Relaxed point defects in Mg2SSe (P-6m2)

Each is one defect in a periodic cell, named by the atoms that it adds and removes. Nearby atoms may have rearranged, and its site needn't be the most stable one. Unless it was free, the lattice is the bulk crystal's, which may come from another functional.

One S vacancy (Mg42S20Se21, charge -2, atomic moments summing to 0.6 μB), relaxed in r2SCAN+rVV10:
83
Lattice="7.468 6.4675 0 9.335 -3.2337 0 3.734 0 -18.8213" pbc="T T T"
Mg 11.161 0.022 -17.288
Mg 13.076 3.239 -17.29
Mg 16.844 3.237 -17.286
Mg 9.339 3.266 -17.286
Mg 14.922 -0.179 -17.2
Mg 4.026 0.135 -17.209
Mg 7.186 0.101 -17.217
S 11.293 -2.115 -15.785
S 9.235 1.109 -15.783
S 16.873 1.136 -15.788
S 12.96 1.151 -15.785
S 11.213 4.341 -15.786
S 14.962 4.277 -15.785
Mg 14.915 -0.182 -14.35
Mg 11.173 0.018 -14.276
Mg 3.983 0.099 -14.303
Mg 7.206 0.072 -14.319
Mg 13.073 3.243 -14.277
Mg 16.838 3.232 -14.286
Mg 9.332 3.255 -14.283
Se 9.303 -1.063 -12.67
Se 14.947 2.119 -12.667
Se 9.378 5.413 -12.653
Se 13.037 -1.058 -12.566
Se 7.491 2.166 -12.585
Se 11.194 2.158 -12.627
Se 13.073 5.314 -12.514
Mg 14.938 -0.008 -11.063
Mg 16.804 3.229 -11.084
Mg 3.731 -0.002 -11.038
Mg 7.471 -0.006 -11.048
Mg 11.165 -0.013 -11.042
Mg 13.091 3.177 -11.024
Mg 9.341 3.259 -11.046
Se 11.188 -2.17 -9.39
Se 5.597 1.073 -9.391
Se 9.333 1.068 -9.396
Se 13.068 1.069 -9.388
Se 7.46 4.315 -9.402
Se 11.188 4.303 -9.381
Se 14.952 4.297 -9.389
Mg 3.733 -0.001 -7.797
Mg 7.468 -0.006 -7.802
Mg 11.198 -0.005 -7.795
Mg 5.606 3.232 -7.803
Mg 9.333 3.239 -7.801
Mg 13.072 3.233 -7.798
Mg 16.804 3.231 -7.797
Se 5.606 -1.075 -6.186
Se 9.339 -1.074 -6.169
Se 3.739 2.157 -6.177
Se 7.473 2.158 -6.186
Se 11.205 2.157 -6.184
Se 14.94 2.158 -6.183
Se 9.34 5.392 -6.171
Mg 7.465 -0.003 -4.559
Mg 5.603 3.236 -4.56
Mg 9.339 3.231 -4.562
Mg 13.068 3.23 -4.556
Mg 3.734 -0.004 -4.549
Mg 11.204 -0.002 -4.547
Mg 16.802 3.231 -4.549
S 7.458 -2.168 -3.065
S 1.866 1.071 -3.057
S 5.601 1.065 -3.066
S 9.334 1.076 -3.066
S 13.062 1.076 -3.063
S 7.455 4.301 -3.074
S 11.216 4.3 -3.07
Mg 3.745 -0.013 -1.481
Mg 7.437 -0.013 -1.507
Mg 11.205 -0.002 -1.474
Mg 9.354 3.183 -1.519
Mg 13.069 3.225 -1.484
Mg 16.792 3.226 -1.483
Mg 5.607 3.257 -1.507
S 9.304 -1.054 -0.074
S 3.76 2.17 -0.067
S 9.34 5.312 -0.119
S 5.589 -1.074 -0.002
S 11.21 2.131 -0.001
S 7.457 2.158 -0.024
S 14.958 2.169 -0.016

One S vacancy (Mg42S20Se21, charge -1, atomic moments summing to 0.3 μB), relaxed in r2SCAN+rVV10:
83
Lattice="7.468 6.4675 0 9.335 -3.2337 0 3.734 0 -18.8213" pbc="T T T"
S 9.317 -1.07 -18.812
S 14.946 2.13 -18.812
S 18.687 2.171 -18.817
Mg 14.931 -0.202 -17.294
Mg 11.175 -0.005 -17.301
Mg 3.911 0.1 -17.28
Mg 7.285 0.111 -17.283
Mg 13.084 3.22 -17.302
Mg 16.805 3.225 -17.298
Mg 9.339 3.256 -17.301
S 11.248 -2.167 -15.785
S 13.057 1.025 -15.782
S 16.787 1.033 -15.784
S 9.282 1.104 -15.78
S 14.921 4.338 -15.781
S 11.234 4.358 -15.785
Mg 14.925 -0.203 -14.262
Mg 11.188 -0.011 -14.261
Mg 3.888 0.078 -14.253
Mg 7.306 0.083 -14.255
Mg 9.332 3.246 -14.263
Mg 13.08 3.224 -14.26
Mg 16.806 3.22 -14.269
Se 9.306 -1.068 -12.668
Se 14.948 2.12 -12.667
Se 9.362 5.409 -12.661
Se 13.032 -1.06 -12.559
Se 7.5 2.177 -12.567
Se 11.201 2.157 -12.644
Se 13.073 5.34 -12.555
Mg 16.803 3.232 -11.06
Mg 3.731 -0.003 -11.021
Mg 7.466 -0.004 -11.024
Mg 11.165 0 -11.023
Mg 14.933 -0.002 -11.026
Mg 13.086 3.196 -11.022
Mg 9.351 3.264 -11.025
Se 11.188 -2.164 -9.398
Se 5.595 1.077 -9.39
Se 9.333 1.077 -9.399
Se 13.065 1.079 -9.391
Se 7.461 4.32 -9.402
Se 11.196 4.307 -9.392
Se 14.944 4.303 -9.399
Mg 3.732 0.004 -7.793
Mg 7.468 0 -7.796
Mg 11.2 0.001 -7.793
Mg 5.605 3.24 -7.794
Mg 9.333 3.243 -7.795
Mg 13.074 3.237 -7.793
Mg 16.803 3.236 -7.795
Se 5.606 -1.07 -6.185
Se 9.339 -1.068 -6.175
Se 3.741 2.163 -6.179
Se 7.474 2.162 -6.183
Se 11.205 2.164 -6.186
Se 14.941 2.165 -6.18
Se 9.34 5.396 -6.174
Mg 3.735 0.003 -4.562
Mg 7.466 0.002 -4.565
Mg 11.206 0.006 -4.564
Mg 5.605 3.243 -4.566
Mg 9.341 3.235 -4.566
Mg 13.068 3.237 -4.561
Mg 16.803 3.239 -4.561
S 7.46 -2.161 -3.057
S 1.866 1.078 -3.06
S 5.602 1.077 -3.064
S 9.333 1.083 -3.062
S 13.067 1.085 -3.06
S 7.464 4.311 -3.06
S 11.209 4.31 -3.058
Mg 3.742 -0.006 -1.513
Mg 7.433 0.002 -1.523
Mg 11.203 0.007 -1.518
Mg 9.352 3.201 -1.524
Mg 13.07 3.234 -1.502
Mg 16.796 3.231 -1.511
Mg 5.62 3.264 -1.523
S 9.298 -1.055 -0.08
S 3.769 2.182 -0.08
S 9.34 5.345 -0.081
S 7.469 2.161 0

One S vacancy (Mg42S20Se21, charge -3, atomic moments summing to 0.3 μB), relaxed in r2SCAN+rVV10:
83
Lattice="7.468 6.4675 0 9.335 -3.2337 0 3.734 0 -18.8213" pbc="T T T"
Mg 11.153 0.017 -17.295
Mg 13.083 3.235 -17.294
Mg 16.842 3.229 -17.284
Mg 9.342 3.272 -17.291
Mg 14.916 -0.298 -17.202
Mg 4.115 0.19 -17.187
Mg 7.106 0.156 -17.211
S 11.31 -2.108 -15.788
S 9.216 1.123 -15.786
S 12.95 1.132 -15.786
S 16.859 1.108 -15.79
S 14.958 4.272 -15.789
S 11.234 4.356 -15.789
Mg 14.898 -0.306 -14.342
Mg 11.165 0.012 -14.277
Mg 4.061 0.141 -14.286
Mg 7.113 0.118 -14.317
Mg 13.08 3.239 -14.28
Mg 16.834 3.225 -14.295
Mg 9.334 3.259 -14.286
Se 9.295 -1.069 -12.668
Se 14.957 2.106 -12.662
Se 9.378 5.418 -12.653
Se 11.197 2.152 -12.624
Se 13.006 -1.041 -12.497
Se 7.508 2.181 -12.528
Se 13.077 5.278 -12.448
Mg 14.938 -0.002 -11.056
Mg 16.804 3.231 -11.094
Mg 3.73 -0.005 -11.036
Mg 7.474 -0.009 -11.048
Mg 11.136 -0.006 -11.032
Mg 13.102 3.149 -11.017
Mg 9.357 3.276 -11.043
Se 11.184 -2.171 -9.373
Se 5.599 1.078 -9.374
Se 9.334 1.071 -9.378
Se 13.067 1.078 -9.364
Se 7.464 4.326 -9.385
Se 11.184 4.307 -9.364
Se 14.959 4.3 -9.371
Mg 3.731 0.003 -7.796
Mg 7.47 -0.005 -7.802
Mg 11.196 -0.003 -7.792
Mg 5.609 3.24 -7.802
Mg 9.335 3.247 -7.798
Mg 13.077 3.237 -7.797
Mg 16.804 3.235 -7.793
Se 5.608 -1.071 -6.193
Se 9.341 -1.071 -6.162
Se 3.739 2.16 -6.175
Se 7.474 2.163 -6.19
Se 11.207 2.162 -6.189
Se 14.942 2.163 -6.18
Se 9.339 5.397 -6.162
Mg 7.466 -0.002 -4.561
Mg 5.602 3.241 -4.561
Mg 9.341 3.235 -4.564
Mg 13.07 3.234 -4.557
Mg 3.735 -0.003 -4.546
Mg 11.205 0.004 -4.545
Mg 16.801 3.234 -4.54
S 7.457 -2.17 -3.083
S 1.869 1.074 -3.068
S 5.609 1.061 -3.087
S 9.337 1.091 -3.09
S 13.06 1.084 -3.085
S 7.447 4.299 -3.091
S 11.224 4.298 -3.093
Mg 3.749 -0.021 -1.476
Mg 7.416 -0.009 -1.514
Mg 11.206 0.004 -1.472
Mg 9.363 3.162 -1.523
Mg 13.071 3.226 -1.485
Mg 16.79 3.224 -1.469
Mg 5.621 3.271 -1.513
S 9.344 5.275 -0.18
S 9.271 -1.035 -0.139
S 3.79 2.187 -0.132
S 5.588 -1.083 -0.018
S 11.22 2.129 -0.02
S 7.457 2.154 -0.032
S 14.95 2.169 -0.03

One Se vacancy (Mg42S21Se20, charge -2), relaxed in r2SCAN+rVV10:
83
Lattice="7.468 6.4675 0 9.335 -3.2337 0 3.734 0 -18.8213" pbc="T T T"
S 13.073 -1.072 -18.818
S 13.076 5.394 -18.816
Mg 3.732 0.004 -17.304
Mg 7.469 -0.004 -17.303
Mg 11.206 -0.002 -17.308
Mg 14.942 0.007 -17.301
Mg 9.337 3.242 -17.309
Mg 13.077 3.237 -17.307
Mg 16.804 3.234 -17.291
S 11.188 -2.165 -15.813
S 5.601 1.076 -15.823
S 9.346 1.067 -15.826
S 13.073 1.093 -15.825
S 16.803 1.091 -15.817
S 11.187 4.306 -15.824
S 14.954 4.303 -15.817
Mg 3.731 -0.004 -14.251
Mg 7.475 -0.008 -14.252
Mg 11.129 -0.003 -14.264
Mg 14.939 0.003 -14.253
Mg 13.106 3.166 -14.266
Mg 9.374 3.289 -14.264
Mg 16.807 3.23 -14.215
Se 13.006 -1.041 -12.79
Se 7.53 2.192 -12.787
Se 13.079 5.31 -12.797
Se 11.208 2.155 -12.651
Se 9.295 -1.069 -12.623
Se 14.957 2.11 -12.623
Se 9.37 5.419 -12.627
Mg 11.157 -0.017 -11.029
Mg 4.052 0.171 -10.993
Mg 7.141 0.187 -10.989
Mg 5.589 2.859 -10.999
Mg 13.097 3.206 -11.031
Mg 16.807 3.219 -11.016
Mg 9.346 3.266 -11.031
Se 11.289 -2.183 -9.416
Se 13.063 0.979 -9.417
Se 9.234 1.112 -9.416
Se 7.419 4.227 -9.414
Se 11.272 4.382 -9.416
Se 14.909 4.377 -9.416
Mg 11.159 -0.017 -7.803
Mg 4.055 0.167 -7.839
Mg 7.153 0.177 -7.831
Mg 5.591 2.845 -7.842
Mg 13.098 3.203 -7.799
Mg 16.806 3.218 -7.815
Mg 9.347 3.266 -7.8
Se 9.297 -1.067 -6.209
Se 14.959 2.11 -6.205
Se 11.207 2.154 -6.178
Se 9.37 5.419 -6.203
Se 5.612 -1.157 -6.032
Se 13.008 -1.043 -6.041
Se 7.529 2.193 -6.044
Mg 3.73 -0.004 -4.579
Mg 7.476 -0.008 -4.577
Mg 11.133 -0.003 -4.566
Mg 5.603 3.237 -4.58
Mg 13.108 3.167 -4.564
Mg 16.806 3.231 -4.615
Mg 9.373 3.291 -4.568
S 7.486 -2.164 -3.012
S 1.853 1.069 -3.01
S 5.6 1.079 -3.007
S 9.346 1.068 -3.012
S 13.073 1.094 -3.007
S 7.467 4.328 -3.015
S 11.188 4.307 -3.007
Mg 3.734 0.004 -1.528
Mg 7.47 -0.001 -1.53
Mg 11.205 0.002 -1.523
Mg 5.609 3.242 -1.53
Mg 9.336 3.24 -1.525
Mg 13.076 3.238 -1.52
Mg 16.803 3.235 -1.535
S 5.608 -1.074 -0.013
S 3.739 2.162 -0.004
S 7.475 2.162 -0.014
S 11.207 2.161 -0.007
S 14.942 2.162 -0.003

One interstitial S atom (Mg42S22Se21, charge -2), loosely relaxed in r2SCAN+rVV10:
85
Lattice="7.468 6.4675 0 9.335 -3.2337 0 3.734 0 -18.8213" pbc="T T T"
Mg 11.528 -0.099 -17.389
Mg 16.703 3.533 -17.371
Mg 10.974 6.224 -17.383
Mg 13.056 3.231 -17.337
Mg 15.101 -0.031 -17.154
Mg 7.399 0.22 -17.082
Mg 9.184 3.062 -17.098
S 9.787 0.776 -16.114
S 5.122 0.898 -16.142
S 16.772 1.571 -16.076
S 11.197 -2.181 -15.777
S 13.225 1.092 -15.748
S 11.117 4.166 -15.748
S 14.845 4.469 -15.738
S 7.501 2.121 -15.17
Mg 3.694 -0.03 -14.368
Mg 11.286 -0.035 -14.369
Mg 16.787 3.31 -14.352
Mg 13.069 3.234 -14.29
Mg 14.982 0.036 -14.159
Mg 7.499 -0.007 -14.09
Mg 9.347 3.212 -14.103
Se 5.585 -1.061 -12.627
Se 9.361 -1.064 -12.607
Se 13.101 -1.077 -12.638
Se 11.218 2.134 -12.619
Se 14.959 2.183 -12.619
Se 9.332 5.391 -12.62
Se 7.482 2.167 -12.13
Mg 3.744 0.017 -11.04
Mg 11.209 0 -11.033
Mg 13.072 3.24 -11.041
Mg 16.814 3.218 -11.031
Mg 7.473 -0.025 -10.912
Mg 14.911 0.017 -10.925
Mg 9.372 3.253 -10.911
Se 11.206 -2.159 -9.411
Se 13.063 1.083 -9.392
Se 11.214 4.313 -9.388
Se 14.931 4.298 -9.389
Se 9.377 1.047 -9.301
Se 5.553 1.057 -9.305
Se 7.467 4.358 -9.3
Mg 3.723 0.002 -7.763
Mg 7.465 0.004 -7.755
Mg 11.212 -0.013 -7.764
Mg 5.604 3.235 -7.751
Mg 9.335 3.229 -7.755
Mg 13.071 3.234 -7.773
Mg 16.811 3.243 -7.766
Se 5.6 -1.078 -6.177
Se 9.344 -1.086 -6.177
Se 3.73 2.161 -6.161
Se 7.467 2.157 -6.166
Se 11.214 2.16 -6.179
Se 14.929 2.157 -6.176
Se 9.348 5.399 -6.175
Mg 7.459 -0.006 -4.558
Mg 9.338 3.231 -4.558
Mg 13.067 3.229 -4.558
Mg 16.802 3.235 -4.558
Mg 3.733 -0.001 -4.529
Mg 11.203 -0.003 -4.538
Mg 5.593 3.234 -4.531
S 7.46 -2.165 -3.122
S 1.873 1.07 -3.064
S 5.589 1.083 -3.066
S 9.333 1.075 -3.118
S 13.056 1.065 -3.061
S 7.459 4.306 -3.109
S 11.191 4.307 -3.103
Mg 3.695 -0.039 -1.459
Mg 7.472 0.008 -1.549
Mg 11.191 0.041 -1.486
Mg 5.639 3.215 -1.463
Mg 9.326 3.231 -1.535
Mg 13.045 3.239 -1.541
Mg 16.797 3.207 -1.544
S 5.598 -1.089 -0.161
S 9.332 -1.074 -0.186
S 7.521 2.161 -0.09
S 11.156 2.19 -0.084
S 14.921 2.151 -0.147
S 9.305 5.334 -0.081
S 3.734 2.155 -0.022

One interstitial S atom (Mg42S22Se21, charge -1, atomic moments summing to 0.6 μB), relaxed in r2SCAN+rVV10:
85
Lattice="7.468 6.4675 0 9.335 -3.2337 0 3.734 0 -18.8213" pbc="T T T"
Mg 3.676 -0.024 -17.395
Mg 7.452 0.032 -17.351
Mg 11.249 -0.041 -17.398
Mg 14.956 0 -17.362
Mg 9.321 3.203 -17.356
Mg 13.065 3.234 -17.367
Mg 16.804 3.29 -17.392
S 5.433 1.005 -16.04
S 9.486 0.971 -16.041
S 16.809 1.248 -16.035
S 11.202 -2.164 -15.815
S 13.067 1.097 -15.837
S 11.219 4.294 -15.836
S 14.914 4.3 -15.834
Mg 14.8 0.065 -14.357
Mg 7.484 -0.181 -14.333
Mg 3.763 0.043 -14.337
Mg 11.157 -0.004 -14.34
Mg 13.068 3.227 -14.289
Mg 16.829 3.181 -14.337
Mg 9.477 3.314 -14.344
S 7.477 2.14 -14.066
Se 5.609 -1.061 -12.663
Se 9.327 -1.091 -12.664
Se 13.073 -1.057 -12.668
Se 11.189 2.15 -12.662
Se 14.95 2.141 -12.667
Se 9.36 5.376 -12.667
Se 7.47 2.161 -11.598
Mg 13.072 3.234 -11.057
Mg 3.77 0.047 -11.028
Mg 11.149 0.003 -11.027
Mg 16.828 3.175 -11.029
Mg 7.477 -0.165 -10.916
Mg 14.784 0.076 -10.918
Mg 9.483 3.318 -10.916
Se 11.203 -2.16 -9.439
Se 13.03 1.101 -9.391
Se 11.241 4.327 -9.386
Se 14.934 4.266 -9.39
Se 5.504 1.039 -9.236
Se 9.413 1.014 -9.238
Se 7.477 4.41 -9.236
Mg 7.459 0.014 -7.764
Mg 5.614 3.239 -7.762
Mg 9.333 3.221 -7.763
Mg 13.071 3.236 -7.766
Mg 16.825 3.26 -7.752
Mg 3.702 0.007 -7.749
Mg 11.215 -0.028 -7.75
Se 5.61 -1.086 -6.16
Se 9.336 -1.09 -6.156
Se 11.219 2.171 -6.159
Se 14.923 2.165 -6.16
Se 9.354 5.4 -6.154
Se 13.059 -1.062 -6.145
Se 7.469 2.161 -6.146
Mg 3.738 -0.003 -4.564
Mg 7.462 -0.003 -4.575
Mg 11.198 0.008 -4.566
Mg 5.602 3.245 -4.569
Mg 9.343 3.231 -4.576
Mg 13.071 3.236 -4.568
Mg 16.796 3.234 -4.571
S 7.463 -2.156 -3.072
S 1.862 1.077 -3.061
S 5.593 1.078 -3.067
S 9.331 1.077 -3.088
S 13.066 1.075 -3.055
S 7.468 4.312 -3.087
S 11.197 4.308 -3.076
Mg 7.467 0.006 -1.569
Mg 11.192 0.012 -1.555
Mg 5.614 3.234 -1.553
Mg 9.333 3.235 -1.562
Mg 13.06 3.233 -1.564
Mg 16.803 3.226 -1.566
Mg 3.723 -0.015 -1.55
S 5.597 -1.101 -0.094
S 9.316 -1.059 -0.095
S 3.735 2.158 -0.075
S 7.488 2.172 -0.087
S 11.175 2.164 -0.08
S 14.956 2.162 -0.088
S 9.338 5.369 -0.081

One interstitial Se atom (Mg42S21Se22, charge -2), loosely relaxed in r2SCAN+rVV10:
85
Lattice="7.468 6.4675 0 9.335 -3.2337 0 3.734 0 -18.8213" pbc="T T T"
S 9.194 -1.102 -18.805
S 15.02 2.02 -18.803
S 11.195 2.176 -18.814
S 18.726 2.286 -18.81
Se 5.565 1.099 -18.113
Mg 11.145 0.031 -17.422
Mg 9.349 3.237 -17.422
Mg 13.066 3.184 -17.409
Mg 16.797 3.231 -17.344
Mg 7.54 -0.102 -17.18
Mg 3.589 -0.052 -17.139
Mg 14.908 0.141 -17.125
S 9.317 1.073 -15.758
S 16.825 1.071 -15.756
S 11.175 -2.132 -15.747
S 13.046 1.083 -15.738
S 11.196 4.308 -15.744
S 14.916 4.275 -15.75
S 5.595 1.075 -15.129
Mg 11.206 0 -14.267
Mg 9.324 3.22 -14.272
Mg 16.802 3.229 -14.265
Mg 13.057 3.253 -14.263
Mg 3.728 -0.01 -14.101
Mg 7.478 0.001 -14.115
Mg 14.927 -0.001 -14.094
Se 9.346 -1.085 -12.622
Se 11.2 2.161 -12.644
Se 14.944 2.167 -12.62
Se 9.325 5.396 -12.616
Se 13.01 -1.043 -12.501
Se 7.53 2.189 -12.503
Se 13.07 5.328 -12.503
Mg 3.731 0.004 -10.973
Mg 7.468 -0.004 -10.978
Mg 11.183 0.019 -10.992
Mg 14.94 0.001 -10.974
Mg 9.359 3.243 -10.995
Mg 13.063 3.21 -10.997
Mg 16.804 3.234 -11.005
Se 11.19 -2.161 -9.39
Se 5.594 1.077 -9.394
Se 9.345 1.067 -9.402
Se 13.064 1.084 -9.401
Se 7.472 4.325 -9.404
Se 11.189 4.306 -9.402
Se 14.948 4.304 -9.406
Mg 3.729 0.007 -7.768
Mg 7.482 -0.006 -7.787
Mg 11.203 -0.003 -7.767
Mg 5.603 3.236 -7.786
Mg 9.339 3.245 -7.787
Mg 13.076 3.235 -7.794
Mg 16.81 3.239 -7.769
Se 5.607 -1.077 -6.259
Se 7.479 2.164 -6.266
Se 9.35 -1.08 -6.195
Se 3.731 2.165 -6.202
Se 11.217 2.16 -6.247
Se 14.947 2.166 -6.244
Se 9.344 5.404 -6.195
Mg 7.462 -0.008 -4.61
Mg 9.359 3.224 -4.605
Mg 13.077 3.237 -4.597
Mg 5.611 3.26 -4.608
Mg 3.746 -0.039 -4.542
Mg 11.236 0.035 -4.519
Mg 16.766 3.249 -4.521
S 5.605 1.074 -3.247
S 9.337 1.088 -3.221
S 7.478 4.312 -3.207
S 7.411 -2.165 -3.144
S 1.864 1.075 -3.078
S 13.094 1.133 -3.139
S 11.247 4.275 -3.144
Mg 7.133 0.105 -1.632
Mg 9.412 2.921 -1.617
Mg 13.074 3.237 -1.583
Mg 5.832 3.47 -1.628
Mg 3.561 0.016 -1.39
Mg 9.469 -3.066 -1.343
Mg 11.271 -0.207 -1.331
S 8.881 -0.766 -0.38
S 4.213 2.33 -0.405
S 9.35 4.881 -0.346

One interstitial Se atom (Mg42S21Se22, charge -1, atomic moments summing to 0.6 μB), relaxed in r2SCAN+rVV10:
85
Lattice="7.468 6.4675 0 9.335 -3.2337 0 3.734 0 -18.8213" pbc="T T T"
Mg 7.705 -0.12 -17.367
Mg 11.278 0.002 -17.391
Mg 9.29 3.162 -17.388
Mg 13.027 3.312 -17.387
Mg 14.911 0.299 -17.337
Mg 16.801 3.241 -17.343
Mg 10.957 6.318 -17.347
Se 5.588 1.092 -17.134
S 11.198 -2.153 -15.79
S 9.349 1.051 -15.79
S 13.072 1.112 -15.785
S 16.804 1.076 -15.794
S 11.163 4.31 -15.788
S 14.931 4.313 -15.797
S 5.602 1.071 -14.653
Mg 16.801 3.231 -14.272
Mg 7.59 -0.066 -14.154
Mg 11.251 -0.003 -14.247
Mg 9.301 3.189 -14.248
Mg 13.045 3.285 -14.247
Mg 3.616 -0.068 -14.148
Mg 14.93 0.127 -14.144
Se 11.199 2.16 -12.662
Se 9.362 -1.097 -12.627
Se 14.941 2.186 -12.626
Se 9.305 5.385 -12.622
Se 12.976 -1.011 -12.458
Se 7.576 2.204 -12.456
Se 13.061 5.277 -12.458
Mg 3.736 0.012 -10.995
Mg 7.454 -0.006 -10.998
Mg 11.177 0.029 -10.979
Mg 14.944 -0.014 -10.996
Mg 9.372 3.239 -10.98
Mg 13.052 3.197 -10.981
Mg 16.801 3.232 -11.001
Se 11.185 -2.171 -9.382
Se 5.595 1.074 -9.378
Se 9.342 1.062 -9.383
Se 13.067 1.086 -9.383
Se 7.461 4.325 -9.39
Se 11.181 4.304 -9.383
Se 14.951 4.301 -9.39
Mg 3.726 0.003 -7.798
Mg 7.471 -0.009 -7.805
Mg 11.201 -0.006 -7.792
Mg 5.607 3.235 -7.804
Mg 9.329 3.238 -7.799
Mg 13.073 3.235 -7.802
Mg 16.803 3.233 -7.792
Se 5.604 -1.074 -6.231
Se 9.341 -1.074 -6.194
Se 3.74 2.158 -6.204
Se 7.472 2.157 -6.226
Se 11.205 2.16 -6.223
Se 14.94 2.159 -6.219
Se 9.337 5.394 -6.195
Mg 3.741 -0.014 -4.603
Mg 7.466 -0.007 -4.625
Mg 11.211 0.015 -4.596
Mg 5.6 3.245 -4.623
Mg 9.342 3.231 -4.621
Mg 13.071 3.234 -4.621
Mg 16.789 3.234 -4.598
S 5.621 1.059 -3.155
S 7.446 -2.175 -3.137
S 1.865 1.076 -3.115
S 9.339 1.105 -3.146
S 13.062 1.103 -3.132
S 7.441 4.302 -3.142
S 11.229 4.3 -3.137
Mg 3.702 -0.006 -1.578
Mg 11.227 -0.04 -1.561
Mg 7.413 0.052 -1.638
Mg 9.322 3.168 -1.631
Mg 13.072 3.236 -1.609
Mg 5.67 3.254 -1.632
Mg 16.82 3.273 -1.566
S 9.166 -0.951 -0.293
S 3.929 2.226 -0.289
S 9.323 5.194 -0.283
S 5.618 -1.107 -0.068
S 11.222 2.184 -0.068
S 14.899 2.164 -0.068
S 7.467 2.162 -0.032

One interstitial Mg atom (Mg43S21Se21, charge +2), relaxed in r2SCAN+rVV10:
85
Lattice="7.468 6.4675 0 9.335 -3.2337 0 3.734 0 -18.8213" pbc="T T T"
Mg 5.587 1.074 -18.782
Mg 16.791 3.223 -17.267
Mg 7.685 -0.167 -17.187
Mg 11.178 0.034 -17.244
Mg 14.923 0.274 -17.181
Mg 9.353 3.205 -17.244
Mg 13.019 3.202 -17.245
Mg 10.936 6.334 -17.177
S 5.579 1.067 -16.057
S 11.153 -2.155 -15.754
S 16.808 1.088 -15.759
S 11.166 4.282 -15.751
S 14.927 4.267 -15.753
S 9.341 1.061 -15.745
S 13.039 1.094 -15.745
Mg 3.695 -0.013 -14.202
Mg 7.474 -0.028 -14.204
Mg 11.181 -0.007 -14.186
Mg 14.931 0.015 -14.202
Mg 9.327 3.231 -14.188
Mg 13.055 3.222 -14.187
Mg 16.79 3.226 -14.195
Se 13.073 -1.088 -12.671
Se 7.447 2.14 -12.671
Se 13.055 5.402 -12.672
Se 9.328 -1.082 -12.619
Se 11.19 2.151 -12.62
Se 14.923 2.156 -12.621
Se 9.322 5.382 -12.621
Mg 3.718 -0.005 -11.01
Mg 7.451 -0.009 -11.011
Mg 11.189 -0.009 -11.002
Mg 14.924 -0.008 -11.011
Mg 9.319 3.224 -11.003
Mg 13.052 3.227 -11.004
Mg 16.79 3.227 -11.001
Se 11.187 -2.166 -9.404
Se 5.578 1.068 -9.42
Se 9.313 1.062 -9.413
Se 13.053 1.059 -9.412
Se 7.453 4.303 -9.411
Se 11.183 4.307 -9.412
Se 14.918 4.303 -9.412
Mg 3.721 -0.006 -7.81
Mg 7.452 -0.005 -7.82
Mg 11.187 -0.007 -7.811
Mg 5.587 3.224 -7.818
Mg 9.321 3.226 -7.819
Mg 13.054 3.227 -7.821
Mg 16.788 3.228 -7.81
Se 5.595 -1.082 -6.203
Se 9.335 -1.086 -6.156
Se 3.712 2.145 -6.153
Se 14.922 2.149 -6.202
Se 7.457 2.154 -6.203
Se 11.192 2.155 -6.203
Se 9.322 5.4 -6.154
Mg 3.737 -0.024 -4.617
Mg 7.447 -0.002 -4.637
Mg 11.194 0.013 -4.619
Mg 5.593 3.232 -4.635
Mg 9.325 3.222 -4.636
Mg 13.055 3.227 -4.627
Mg 16.768 3.225 -4.618
S 7.42 -2.153 -3.071
S 5.605 1.063 -3.076
S 9.306 1.093 -3.076
S 13.072 1.086 -3.065
S 7.435 4.284 -3.074
S 11.193 4.271 -3.068
S 1.845 1.067 -2.779
Mg 3.935 -0.154 -1.633
Mg 7.441 0.038 -1.584
Mg 11.19 0.253 -1.64
Mg 16.553 3.112 -1.643
Mg 5.623 3.209 -1.583
Mg 9.286 3.199 -1.583
Mg 13.057 3.223 -1.562
S 5.632 -1.104 -0.003
S 9.211 -1.007 -0.006
S 14.892 2.125 -0.002
S 3.846 2.204 -0.005
S 7.452 2.152 0
S 11.182 2.189 -0.003
S 9.336 5.251 -0.005
